Relaxed structures from a DFT study of an adlayer of CO on Ru(0001)

They can include metastable forms and reference structures, such as a clean host or a free molecule. Learned potentials proposed many of the starting structures, and made any amorphous part.

A slab (C13O13Ru64), relaxed in rev-vdW-DF2 with the first 32 atoms held:
90
Lattice="10.8425 0 0 -5.4212 9.3898 0 0 0 22.5" pbc="T T F"
Ru 0 1.565 6
Ru 2.711 1.565 6
Ru 5.421 1.565 6
Ru 8.132 1.565 6
Ru -1.355 3.912 6
Ru 1.355 3.912 6
Ru 4.066 3.912 6
Ru 6.777 3.912 6
Ru -2.711 6.26 6
Ru 0 6.26 6
Ru 2.711 6.26 6
Ru 5.421 6.26 6
Ru -4.066 8.607 6
Ru -1.355 8.607 6
Ru 1.355 8.607 6
Ru 4.066 8.607 6
Ru 1.355 0.783 8.138
Ru 4.066 0.783 8.138
Ru 6.777 0.783 8.138
Ru 9.487 0.783 8.138
Ru 0 3.13 8.138
Ru 2.711 3.13 8.138
Ru 5.421 3.13 8.138
Ru 8.132 3.13 8.138
Ru -1.355 5.477 8.138
Ru 1.355 5.477 8.138
Ru 4.066 5.477 8.138
Ru 6.777 5.477 8.138
Ru -2.711 7.825 8.138
Ru 0 7.825 8.138
Ru 2.711 7.825 8.138
Ru 5.421 7.825 8.138
Ru 2.718 1.568 10.228
Ru 5.436 1.556 10.247
Ru 8.136 1.56 10.246
Ru -1.361 3.909 10.24
Ru 4.082 3.918 10.228
Ru -2.722 6.257 10.248
Ru 0.006 6.259 10.23
Ru 5.427 6.252 10.221
Ru -1.347 8.609 10.248
Ru 1.355 8.596 10.249
Ru 4.077 8.592 10.231
Ru 0.001 1.558 10.273
Ru 1.362 3.915 10.261
Ru 6.778 3.912 10.252
Ru 2.71 6.254 10.265
Ru -4.054 8.598 10.261
Ru 1.357 0.756 12.37
Ru 4.038 0.764 12.384
Ru 6.764 0.798 12.381
Ru 9.483 0.802 12.35
Ru 0.017 3.093 12.428
Ru 2.689 3.099 12.353
Ru 5.355 3.12 12.385
Ru 8.161 3.124 12.437
Ru 6.779 5.444 12.43
Ru -1.295 5.459 12.364
Ru 1.381 5.497 12.365
Ru 4.036 5.48 12.428
Ru -2.678 7.775 12.391
Ru 0.029 7.823 12.394
Ru 5.446 7.844 12.412
Ru 2.735 7.879 12.396
C 9.379 2.214 13.912
C 1.39 2.714 13.929
C 5.409 6.272 13.876
C 7.45 4.276 14.003
C 2.613 5.472 13.981
C -4.884 9.136 13.966
C -0.595 5.077 14.12
C 4.747 3.316 14.197
C -2.636 7.29 14.247
C 3.076 8.284 14.239
C 3.674 0.642 14.255
C 6.653 1.154 14.257
C 0.245 7.793 14.29
O 9.438 2.128 15.086
O 1.457 2.666 15.101
O 5.387 6.291 15.057
O -4.887 9.21 15.135
O 7.443 4.256 15.174
O 2.568 5.465 15.152
O 4.519 3.405 15.323
O -0.402 4.944 15.253
O 3.508 0.6 15.393
O 6.62 1.309 15.397
O -2.64 7.084 15.379
O 0.339 7.776 15.436
O 3.239 8.45 15.366

A slab (C13O13Ru64), relaxed in rev-vdW-DF2 with the first 32 atoms held:
90
Lattice="10.8425 0 0 -5.4212 9.3898 0 0 0 22.5" pbc="T T F"
Ru 0 1.565 6
Ru 2.711 1.565 6
Ru 5.421 1.565 6
Ru 8.132 1.565 6
Ru -1.355 3.912 6
Ru 1.355 3.912 6
Ru 4.066 3.912 6
Ru 6.777 3.912 6
Ru -2.711 6.26 6
Ru 0 6.26 6
Ru 2.711 6.26 6
Ru 5.421 6.26 6
Ru -4.066 8.607 6
Ru -1.355 8.607 6
Ru 1.355 8.607 6
Ru 4.066 8.607 6
Ru 1.355 0.783 8.138
Ru 4.066 0.783 8.138
Ru 6.777 0.783 8.138
Ru 9.487 0.783 8.138
Ru 0 3.13 8.138
Ru 2.711 3.13 8.138
Ru 5.421 3.13 8.138
Ru 8.132 3.13 8.138
Ru -1.355 5.477 8.138
Ru 1.355 5.477 8.138
Ru 4.066 5.477 8.138
Ru 6.777 5.477 8.138
Ru -2.711 7.825 8.138
Ru 0 7.825 8.138
Ru 2.711 7.825 8.138
Ru 5.421 7.825 8.138
Ru 0.009 1.565 10.25
Ru 2.734 1.556 10.25
Ru 5.421 1.566 10.248
Ru 8.135 1.557 10.245
Ru -1.341 3.919 10.242
Ru 1.345 3.894 10.25
Ru 4.067 3.929 10.248
Ru 6.778 3.911 10.246
Ru 5.43 6.246 10.24
Ru -2.705 6.255 10.246
Ru 0.008 6.25 10.245
Ru 2.712 6.251 10.249
Ru -4.057 8.605 10.245
Ru -1.363 8.604 10.239
Ru 1.367 8.605 10.245
Ru 4.066 8.613 10.246
Ru 4.045 0.762 12.348
Ru 4.095 5.475 12.345
Ru 1.349 0.774 12.435
Ru 6.797 0.799 12.428
Ru 9.489 0.761 12.431
Ru 5.429 3.129 12.431
Ru 8.184 3.135 12.371
Ru -0.009 3.155 12.354
Ru 6.785 5.45 12.391
Ru -1.334 5.499 12.39
Ru 1.355 5.491 12.431
Ru -2.737 7.83 12.39
Ru 2.691 7.83 12.43
Ru 5.401 7.777 12.369
Ru -0.025 7.865 12.366
Ru 2.71 3.131 12.487
C 8.132 0 13.935
C 2.747 1.469 13.868
C 1.286 3.929 13.864
C 4.14 3.969 13.864
C 0.038 0.88 13.995
C 6.012 1.931 13.992
C 2.082 6.588 13.998
C 8.682 2.976 14.217
C 5 7.433 14.213
C -0.151 8.387 14.208
C 6.816 5.167 14.281
C -1.097 5.672 14.279
C -3.016 7.951 14.277
O 2.902 1.416 15.039
O 1.132 3.825 15.032
O 4.106 4.159 15.031
O 8.13 0 15.113
O 0.029 0.938 15.164
O 5.962 1.909 15.162
O 2.126 6.563 15.169
O 8.882 2.902 15.348
O 4.832 7.295 15.344
O -0.191 8.6 15.338
O 6.823 5.034 15.423
O -0.983 5.746 15.421
O -3.137 8.014 15.419

A slab (C13O13Ru64), relaxed in rev-vdW-DF2 with the first 32 atoms held:
90
Lattice="10.8425 0 0 -5.4212 9.3898 0 0 0 22.5" pbc="T T F"
Ru 0 1.565 6
Ru 2.711 1.565 6
Ru 5.421 1.565 6
Ru 8.132 1.565 6
Ru -1.355 3.912 6
Ru 1.355 3.912 6
Ru 4.066 3.912 6
Ru 6.777 3.912 6
Ru -2.711 6.26 6
Ru 0 6.26 6
Ru 2.711 6.26 6
Ru 5.421 6.26 6
Ru -4.066 8.607 6
Ru -1.355 8.607 6
Ru 1.355 8.607 6
Ru 4.066 8.607 6
Ru 1.355 0.783 8.138
Ru 4.066 0.783 8.138
Ru 6.777 0.783 8.138
Ru 9.487 0.783 8.138
Ru 0 3.13 8.138
Ru 2.711 3.13 8.138
Ru 5.421 3.13 8.138
Ru 8.132 3.13 8.138
Ru -1.355 5.477 8.138
Ru 1.355 5.477 8.138
Ru 4.066 5.477 8.138
Ru 6.777 5.477 8.138
Ru -2.711 7.825 8.138
Ru 0 7.825 8.138
Ru 2.711 7.825 8.138
Ru 5.421 7.825 8.138
Ru -0.008 1.571 10.227
Ru 5.433 1.562 10.24
Ru -1.35 3.906 10.22
Ru 4.073 3.913 10.231
Ru 6.797 3.91 10.247
Ru -0.003 6.244 10.234
Ru 2.723 6.252 10.248
Ru 5.423 6.263 10.25
Ru -4.064 8.607 10.226
Ru 1.359 8.604 10.246
Ru 4.061 8.601 10.248
Ru 2.714 1.564 10.26
Ru 8.139 1.563 10.253
Ru 1.364 3.908 10.265
Ru -2.715 6.253 10.261
Ru -1.351 8.598 10.273
Ru 1.376 0.751 12.347
Ru 4.051 0.742 12.436
Ru 6.747 0.777 12.437
Ru 9.558 0.777 12.386
Ru 0.028 3.137 12.427
Ru 2.687 3.147 12.364
Ru 5.365 3.11 12.362
Ru 8.124 3.094 12.425
Ru 6.746 5.427 12.39
Ru -1.38 5.498 12.42
Ru 1.338 5.532 12.398
Ru 4.038 5.477 12.394
Ru -2.711 7.798 12.37
Ru 0.008 7.846 12.353
Ru 2.73 7.845 12.381
Ru 5.451 7.812 12.385
C 2.678 0.382 13.931
C -1.317 3.936 13.878
C 0.082 9.273 13.913
C 7.443 1.951 14.003
C 1.459 3.135 13.979
C -1.906 6.78 13.97
C 4.647 2.742 14.115
C 10.142 0.974 14.205
C 6.698 4.948 14.248
C 0.98 5.95 14.234
C 3.81 5.46 14.289
C 5.796 7.691 14.26
C 2.809 8.209 14.257
O 2.596 0.332 15.102
O -1.321 3.943 15.06
O -1.904 6.863 15.139
O 0.033 9.18 15.086
O 7.444 1.928 15.174
O 4.454 2.617 15.25
O 1.495 3.131 15.15
O -0.472 1.067 15.331
O 6.698 4.747 15.381
O 3.711 5.446 15.435
O 0.812 6.116 15.361
O 5.959 7.652 15.399
O 2.835 8.366 15.397

A slab (C16O16Ru64), relaxed in rev-vdW-DF2 with the first 32 atoms held:
96
Lattice="10.8425 0 0 -5.4212 9.3898 0 0 0 22.5" pbc="T T F"
Ru 0 1.565 6
Ru 2.711 1.565 6
Ru 5.421 1.565 6
Ru 8.132 1.565 6
Ru -1.355 3.912 6
Ru 1.355 3.912 6
Ru 4.066 3.912 6
Ru 6.777 3.912 6
Ru -2.711 6.26 6
Ru 0 6.26 6
Ru 2.711 6.26 6
Ru 5.421 6.26 6
Ru -4.066 8.607 6
Ru -1.355 8.607 6
Ru 1.355 8.607 6
Ru 4.066 8.607 6
Ru 1.355 0.783 8.138
Ru 4.066 0.783 8.138
Ru 6.777 0.783 8.138
Ru 9.487 0.783 8.138
Ru 0 3.13 8.138
Ru 2.711 3.13 8.138
Ru 5.421 3.13 8.138
Ru 8.132 3.13 8.138
Ru -1.355 5.477 8.138
Ru 1.355 5.477 8.138
Ru 4.066 5.477 8.138
Ru 6.777 5.477 8.138
Ru -2.711 7.825 8.138
Ru 0 7.825 8.138
Ru 2.711 7.825 8.138
Ru 5.421 7.825 8.138
Ru 0.005 1.561 10.235
Ru 2.716 1.561 10.235
Ru 5.426 1.561 10.235
Ru 8.137 1.561 10.235
Ru -1.35 3.909 10.235
Ru 1.36 3.909 10.235
Ru 4.071 3.909 10.235
Ru 6.782 3.909 10.235
Ru -2.706 6.256 10.235
Ru 0.005 6.256 10.235
Ru 2.716 6.256 10.235
Ru 5.426 6.256 10.235
Ru -4.061 8.604 10.235
Ru -1.35 8.604 10.235
Ru 1.36 8.604 10.235
Ru 4.071 8.604 10.235
Ru 1.349 0.784 12.451
Ru 4.059 0.784 12.451
Ru 6.77 0.784 12.451
Ru 9.481 0.784 12.451
Ru -0.006 3.131 12.451
Ru 2.704 3.131 12.451
Ru 5.415 3.131 12.451
Ru 8.125 3.131 12.451
Ru -1.362 5.479 12.451
Ru 1.349 5.479 12.451
Ru 4.06 5.479 12.451
Ru 6.77 5.479 12.451
Ru -2.717 7.826 12.451
Ru -0.006 7.826 12.451
Ru 2.704 7.826 12.451
Ru 5.415 7.826 12.451
C 0.029 1.546 13.923
C 2.74 1.546 13.923
C 5.45 1.546 13.923
C 8.161 1.546 13.923
C -1.326 3.893 13.923
C 1.384 3.893 13.923
C 4.095 3.893 13.923
C 6.806 3.893 13.923
C -2.682 6.241 13.923
C 0.029 6.241 13.923
C 2.74 6.241 13.923
C 5.45 6.241 13.923
C -4.037 8.588 13.923
C -1.326 8.588 13.923
C 1.384 8.588 13.923
C 4.095 8.588 13.923
O 0.014 1.554 15.095
O 2.725 1.554 15.095
O 5.436 1.554 15.095
O 8.146 1.554 15.095
O -1.341 3.901 15.095
O 1.37 3.902 15.095
O 4.08 3.902 15.095
O 6.791 3.901 15.095
O -2.696 6.249 15.095
O 0.014 6.249 15.095
O 2.725 6.249 15.095
O 5.436 6.249 15.095
O -4.052 8.596 15.095
O -1.341 8.596 15.095
O 1.37 8.597 15.095
O 4.08 8.597 15.095

A slab (C16O16Ru64), relaxed in rev-vdW-DF2 with the first 32 atoms held:
96
Lattice="10.8425 0 0 -5.4212 9.3898 0 0 0 22.5" pbc="T T F"
Ru 0 1.565 6
Ru 2.711 1.565 6
Ru 5.421 1.565 6
Ru 8.132 1.565 6
Ru -1.355 3.912 6
Ru 1.355 3.912 6
Ru 4.066 3.912 6
Ru 6.777 3.912 6
Ru -2.711 6.26 6
Ru 0 6.26 6
Ru 2.711 6.26 6
Ru 5.421 6.26 6
Ru -4.066 8.607 6
Ru -1.355 8.607 6
Ru 1.355 8.607 6
Ru 4.066 8.607 6
Ru 1.355 0.783 8.138
Ru 4.066 0.783 8.138
Ru 6.777 0.783 8.138
Ru 9.487 0.783 8.138
Ru 0 3.13 8.138
Ru 2.711 3.13 8.138
Ru 5.421 3.13 8.138
Ru 8.132 3.13 8.138
Ru -1.355 5.477 8.138
Ru 1.355 5.477 8.138
Ru 4.066 5.477 8.138
Ru 6.777 5.477 8.138
Ru -2.711 7.825 8.138
Ru 0 7.825 8.138
Ru 2.711 7.825 8.138
Ru 5.421 7.825 8.138
Ru -1.349 3.909 10.25
Ru 4.072 3.909 10.25
Ru 6.783 3.91 10.25
Ru -2.704 6.257 10.25
Ru 5.427 6.257 10.25
Ru -4.06 8.604 10.25
Ru -1.349 8.604 10.25
Ru 1.362 8.604 10.25
Ru 4.072 8.604 10.25
Ru 0.006 1.562 10.25
Ru 2.717 1.562 10.25
Ru 5.427 1.562 10.25
Ru 8.138 1.562 10.25
Ru 1.361 3.909 10.25
Ru 0.006 6.257 10.25
Ru 2.717 6.257 10.25
Ru 1.351 0.788 12.387
Ru 4.061 0.788 12.387
Ru 6.772 0.788 12.387
Ru 9.483 0.788 12.387
Ru -0.004 3.135 12.387
Ru 2.706 3.135 12.387
Ru 5.417 3.135 12.387
Ru 8.127 3.135 12.387
Ru -1.36 5.482 12.387
Ru 1.351 5.482 12.387
Ru 4.061 5.482 12.387
Ru 6.772 5.482 12.387
Ru -2.715 7.83 12.387
Ru -0.005 7.83 12.387
Ru 2.706 7.83 12.387
Ru 5.417 7.83 12.387
C 1.273 0.846 14.283
C 3.983 0.846 14.284
C 6.694 0.846 14.283
C 9.405 0.846 14.284
C -0.083 3.194 14.283
C 2.628 3.194 14.283
C 5.339 3.194 14.283
C 8.049 3.194 14.283
C -1.438 5.541 14.284
C 1.273 5.541 14.284
C 3.983 5.541 14.284
C 6.694 5.541 14.284
C -2.793 7.889 14.283
C -0.083 7.889 14.283
C 2.628 7.889 14.284
C 5.338 7.889 14.283
O 1.243 0.868 15.433
O 3.954 0.868 15.434
O 6.665 0.868 15.433
O 9.375 0.868 15.434
O -0.112 3.215 15.433
O 2.599 3.215 15.433
O 5.309 3.216 15.433
O 8.02 3.216 15.433
O -1.467 5.563 15.433
O 1.243 5.563 15.434
O 3.954 5.563 15.433
O 6.664 5.563 15.433
O -2.823 7.911 15.433
O -0.112 7.911 15.433
O 2.598 7.91 15.433
O 5.309 7.91 15.433

A slab (C18O18Ru64), relaxed in rev-vdW-DF2 with the first 32 atoms held:
100
Lattice="10.8425 0 0 -5.4212 9.3898 0 0 0 22.5" pbc="T T F"
Ru 0 1.565 6
Ru 2.711 1.565 6
Ru 5.421 1.565 6
Ru 8.132 1.565 6
Ru -1.355 3.912 6
Ru 1.355 3.912 6
Ru 4.066 3.912 6
Ru 6.777 3.912 6
Ru -2.711 6.26 6
Ru 0 6.26 6
Ru 2.711 6.26 6
Ru 5.421 6.26 6
Ru -4.066 8.607 6
Ru -1.355 8.607 6
Ru 1.355 8.607 6
Ru 4.066 8.607 6
Ru 1.355 0.783 8.138
Ru 4.066 0.783 8.138
Ru 6.777 0.783 8.138
Ru 9.487 0.783 8.138
Ru 0 3.13 8.138
Ru 2.711 3.13 8.138
Ru 5.421 3.13 8.138
Ru 8.132 3.13 8.138
Ru -1.355 5.477 8.138
Ru 1.355 5.477 8.138
Ru 4.066 5.477 8.138
Ru 6.777 5.477 8.138
Ru -2.711 7.825 8.138
Ru 0 7.825 8.138
Ru 2.711 7.825 8.138
Ru 5.421 7.825 8.138
Ru 5.41 1.549 10.24
Ru 0.036 1.573 10.239
Ru 2.689 1.556 10.25
Ru 8.121 1.56 10.23
Ru -1.368 3.904 10.228
Ru 1.372 3.895 10.242
Ru 4.058 3.904 10.237
Ru 6.793 3.89 10.225
Ru -2.693 6.282 10.198
Ru 0.021 6.293 10.243
Ru 5.41 6.262 10.211
Ru -1.337 8.599 10.243
Ru 4.068 8.6 10.203
Ru 2.725 6.259 10.261
Ru -4.061 8.624 10.267
Ru 1.353 8.582 10.268
Ru 9.513 0.832 12.338
Ru -1.337 5.472 12.325
Ru 6.749 5.457 12.308
Ru 4.092 0.741 12.417
Ru 6.785 0.788 12.405
Ru 5.429 3.095 12.37
Ru 1.36 5.494 12.416
Ru -2.731 7.791 12.406
Ru 5.419 7.853 12.358
Ru -0.012 3.142 12.468
Ru 2.698 3.109 12.513
Ru 8.104 3.129 12.513
Ru 4.105 5.462 12.537
Ru 2.776 7.819 12.553
Ru 1.373 0.728 12.936
Ru -0.013 7.806 12.868
C -2.683 6.163 13.731
C -1.069 2.092 13.906
C -4.135 8.092 13.944
C 4.159 8.958 13.863
C 3.065 1.491 14.007
C 1.258 3.139 14.012
C 3.5 4.17 14.036
C -0.738 4.62 13.97
C 5.811 5.323 14.003
C 4.981 0.091 14.079
C 3.755 6.638 14.079
C 7.359 1.1 14.2
C 1.69 8.051 14.179
C 5.472 2.764 14.256
C 7.828 3.563 14.338
C 1.438 5.63 14.331
C -0.562 7.29 14.613
C 1.004 0.768 14.834
O -2.703 6.103 14.91
O 4.229 9 15.037
O -1.065 2.104 15.082
O -0.756 4.582 15.132
O -4.231 7.83 15.094
O 5.074 0.227 15.24
O 3.202 1.627 15.171
O 1.251 3.189 15.18
O 3.527 4.166 15.202
O 5.804 5.317 15.163
O 3.823 6.692 15.239
O 7.553 1.151 15.329
O 1.754 8.152 15.339
O 5.471 2.656 15.393
O 7.761 3.72 15.468
O 1.486 5.67 15.473
O -0.704 7.165 15.739
O 0.964 0.766 15.971

A slab (C18O18Ru64), relaxed in rev-vdW-DF2 with the first 32 atoms held:
100
Lattice="10.8425 0 0 -5.4212 9.3898 0 0 0 22.5" pbc="T T F"
Ru 0 1.565 6
Ru 2.711 1.565 6
Ru 5.421 1.565 6
Ru 8.132 1.565 6
Ru -1.355 3.912 6
Ru 1.355 3.912 6
Ru 4.066 3.912 6
Ru 6.777 3.912 6
Ru -2.711 6.26 6
Ru 0 6.26 6
Ru 2.711 6.26 6
Ru 5.421 6.26 6
Ru -4.066 8.607 6
Ru -1.355 8.607 6
Ru 1.355 8.607 6
Ru 4.066 8.607 6
Ru 1.355 0.783 8.138
Ru 4.066 0.783 8.138
Ru 6.777 0.783 8.138
Ru 9.487 0.783 8.138
Ru 0 3.13 8.138
Ru 2.711 3.13 8.138
Ru 5.421 3.13 8.138
Ru 8.132 3.13 8.138
Ru -1.355 5.477 8.138
Ru 1.355 5.477 8.138
Ru 4.066 5.477 8.138
Ru 6.777 5.477 8.138
Ru -2.711 7.825 8.138
Ru 0 7.825 8.138
Ru 2.711 7.825 8.138
Ru 5.421 7.825 8.138
Ru 2.689 1.575 10.235
Ru 5.443 1.56 10.223
Ru -1.35 3.885 10.247
Ru 1.352 3.906 10.222
Ru 6.779 3.896 10.244
Ru -2.712 6.265 10.228
Ru 0 6.264 10.239
Ru 2.73 6.265 10.231
Ru 5.419 6.254 10.202
Ru -4.077 8.609 10.222
Ru -1.336 8.596 10.224
Ru 1.346 8.61 10.239
Ru 4.057 8.631 10.243
Ru -0.02 1.557 10.253
Ru 8.144 1.563 10.268
Ru 4.071 3.914 10.262
Ru 4.024 0.766 12.327
Ru 1.367 5.518 12.343
Ru 6.804 5.467 12.344
Ru 6.733 0.814 12.427
Ru 2.721 3.156 12.427
Ru -1.349 5.503 12.384
Ru -2.705 7.807 12.388
Ru 2.681 7.826 12.382
Ru 5.427 7.848 12.357
Ru 1.344 0.756 12.502
Ru 0.029 3.121 12.547
Ru 5.405 3.149 12.49
Ru 4.062 5.497 12.495
Ru 8.151 3.159 12.55
Ru 0.001 7.856 12.613
Ru 9.402 0.72 13.114
C 5.256 1.328 13.828
C 5.593 6.357 13.808
C 2.881 0.405 13.925
C 1.081 4.349 13.932
C 1.412 6.905 13.887
C 7.603 1.758 14.025
C 0.817 1.909 14.041
C 7.615 4.661 13.98
C -4.942 8.863 13.991
C -1.251 3.262 14.06
C 3.382 8.284 14.149
C -0.974 5.783 14.241
C -2.817 7.385 14.247
C 3.097 2.937 14.285
C 5.453 3.662 14.324
C 3.52 5.408 14.31
C -0.318 8.287 14.429
C 9.534 0.886 15.022
O 5.189 1.323 15.007
O 5.652 6.372 14.989
O 2.884 0.376 15.094
O 1.122 4.356 15.101
O 7.661 4.744 15.144
O 1.459 6.834 15.065
O 0.883 1.927 15.209
O 7.421 1.907 15.187
O -1.242 3.337 15.228
O -4.823 8.787 15.156
O 3.514 7.984 15.271
O 3.186 2.828 15.419
O 3.378 5.401 15.444
O -0.828 5.829 15.375
O -2.88 7.245 15.379
O 5.477 3.82 15.456
O -0.417 8.39 15.563
O 9.544 0.893 16.159

A slab (C18O18Ru64), relaxed in rev-vdW-DF2 with the first 32 atoms held:
100
Lattice="10.8425 0 0 -5.4212 9.3898 0 0 0 22.5" pbc="T T F"
Ru 0 1.565 6
Ru 2.711 1.565 6
Ru 5.421 1.565 6
Ru 8.132 1.565 6
Ru -1.355 3.912 6
Ru 1.355 3.912 6
Ru 4.066 3.912 6
Ru 6.777 3.912 6
Ru -2.711 6.26 6
Ru 0 6.26 6
Ru 2.711 6.26 6
Ru 5.421 6.26 6
Ru -4.066 8.607 6
Ru -1.355 8.607 6
Ru 1.355 8.607 6
Ru 4.066 8.607 6
Ru 1.355 0.783 8.138
Ru 4.066 0.783 8.138
Ru 6.777 0.783 8.138
Ru 9.487 0.783 8.138
Ru 0 3.13 8.138
Ru 2.711 3.13 8.138
Ru 5.421 3.13 8.138
Ru 8.132 3.13 8.138
Ru -1.355 5.477 8.138
Ru 1.355 5.477 8.138
Ru 4.066 5.477 8.138
Ru 6.777 5.477 8.138
Ru -2.711 7.825 8.138
Ru 0 7.825 8.138
Ru 2.711 7.825 8.138
Ru 5.421 7.825 8.138
Ru 0.003 1.559 10.225
Ru 2.705 1.574 10.216
Ru 5.436 1.572 10.213
Ru 8.137 1.562 10.211
Ru -1.335 3.922 10.219
Ru 1.349 3.941 10.249
Ru 4.055 3.925 10.225
Ru 6.779 3.913 10.211
Ru 0.021 6.235 10.248
Ru -2.712 6.263 10.221
Ru -1.35 8.594 10.215
Ru 1.362 8.588 10.225
Ru 2.697 6.249 10.255
Ru 5.417 6.282 10.251
Ru -4.089 8.592 10.258
Ru 4.084 8.589 10.255
Ru 1.366 0.777 12.436
Ru 4.073 0.79 12.366
Ru 6.769 0.783 12.417
Ru 9.466 0.788 12.429
Ru 2.7 3.123 12.438
Ru 5.415 3.131 12.42
Ru 8.141 3.138 12.393
Ru 6.77 5.466 12.419
Ru -2.713 7.84 12.432
Ru -0.016 7.823 12.435
Ru 0.005 3.111 12.463
Ru -1.377 5.497 12.464
Ru 4.077 5.48 12.475
Ru 2.709 7.835 12.481
Ru 1.351 5.484 13.195
Ru 5.423 7.833 13.162
C -0.028 1.433 13.883
C 2.876 1.585 13.862
C 5.509 1.602 13.882
C 8.113 1.677 13.864
C 6.87 3.818 13.866
C -1.31 3.921 13.894
C 4.005 3.852 13.89
C -2.827 6.274 13.88
C 1.284 8.555 13.89
C -1.246 8.732 13.86
C 1.31 3.508 14.02
C 5.513 5.834 13.99
C -0.377 6.41 14.026
C 3.068 6.45 14.007
C -3.723 8.791 13.998
C 3.741 8.887 13.996
O 2.929 1.583 15.032
O 8.1 1.717 15.036
O 6.897 3.802 15.037
O -1.225 8.785 15.03
O -0.058 1.374 15.058
O 5.481 1.592 15.053
O 3.954 3.847 15.065
O -1.316 3.928 15.071
C 1.371 5.489 15.131
O 5.521 5.604 15.149
O -2.903 6.292 15.055
C 5.41 7.818 15.13
O 1.243 8.53 15.066
O 1.321 3.259 15.178
O -0.588 6.552 15.182
O 3.3 6.588 15.169
O -3.522 8.91 15.159
O 3.546 9.012 15.156
O 1.373 5.489 16.269
O 5.438 7.832 16.267

A slab (C18O18Ru64), relaxed in rev-vdW-DF2 with the first 32 atoms held:
100
Lattice="10.8425 0 0 -5.4212 9.3898 0 0 0 22.5" pbc="T T F"
Ru 0 1.565 6
Ru 2.711 1.565 6
Ru 5.421 1.565 6
Ru 8.132 1.565 6
Ru -1.355 3.912 6
Ru 1.355 3.912 6
Ru 4.066 3.912 6
Ru 6.777 3.912 6
Ru -2.711 6.26 6
Ru 0 6.26 6
Ru 2.711 6.26 6
Ru 5.421 6.26 6
Ru -4.066 8.607 6
Ru -1.355 8.607 6
Ru 1.355 8.607 6
Ru 4.066 8.607 6
Ru 1.355 0.783 8.138
Ru 4.066 0.783 8.138
Ru 6.777 0.783 8.138
Ru 9.487 0.783 8.138
Ru 0 3.13 8.138
Ru 2.711 3.13 8.138
Ru 5.421 3.13 8.138
Ru 8.132 3.13 8.138
Ru -1.355 5.477 8.138
Ru 1.355 5.477 8.138
Ru 4.066 5.477 8.138
Ru 6.777 5.477 8.138
Ru -2.711 7.825 8.138
Ru 0 7.825 8.138
Ru 2.711 7.825 8.138
Ru 5.421 7.825 8.138
Ru 0.023 1.577 10.233
Ru 2.714 1.571 10.222
Ru 5.431 1.564 10.235
Ru 8.122 1.554 10.225
Ru -1.342 3.917 10.221
Ru 4.045 3.92 10.245
Ru 6.79 3.909 10.23
Ru -2.707 6.264 10.2
Ru 0.03 6.258 10.241
Ru 5.412 6.267 10.246
Ru -1.356 8.587 10.23
Ru 1.371 8.609 10.237
Ru 4.056 8.587 10.225
Ru 1.365 3.932 10.252
Ru 2.709 6.251 10.27
Ru -4.061 8.597 10.263
Ru 4.098 0.752 12.336
Ru 9.498 0.827 12.331
Ru 6.758 5.459 12.345
Ru 1.375 0.758 12.424
Ru 5.444 3.11 12.381
Ru 8.121 3.129 12.396
Ru -1.339 5.457 12.354
Ru 0.021 7.849 12.381
Ru 2.759 7.838 12.439
Ru 2.692 3.111 12.543
Ru -0.009 3.151 12.503
Ru -2.689 7.818 12.496
Ru 5.45 7.831 12.513
Ru 6.807 0.761 12.585
Ru 4.083 5.438 12.551
Ru 1.336 5.575 13.089
C -2.69 6.056 13.809
C 3.985 8.861 13.831
C 5.273 0.01 13.875
C 3.238 1.58 13.929
C -1.09 1.993 13.93
C 1.254 3.029 14.042
C -0.687 4.533 13.987
C 5.673 5.152 13.981
C 3.2 6.613 14.023
C 3.468 4.139 14.061
C 0.085 7.007 14.145
C 5.51 2.637 14.237
C 1.007 0.543 14.285
C 7.815 3.436 14.255
C 5.888 7.524 14.339
C -2.49 8.325 14.313
C 7.349 0.806 14.399
C 1.443 5.384 14.995
O -2.714 5.997 14.99
O 3.994 8.925 15.011
O 5.199 0.011 15.053
O 3.223 1.541 15.098
O -1.107 2.005 15.099
O 5.715 5.069 15.145
O 1.239 2.963 15.21
O 3.528 4.089 15.228
O -0.808 4.475 15.152
O 3.394 6.693 15.188
O -0.241 7.047 15.267
O 0.871 0.518 15.419
O 5.48 2.482 15.37
O 7.728 3.557 15.388
O -2.419 8.452 15.446
O 7.488 0.839 15.534
O 6.013 7.424 15.47
O 1.444 5.372 16.133
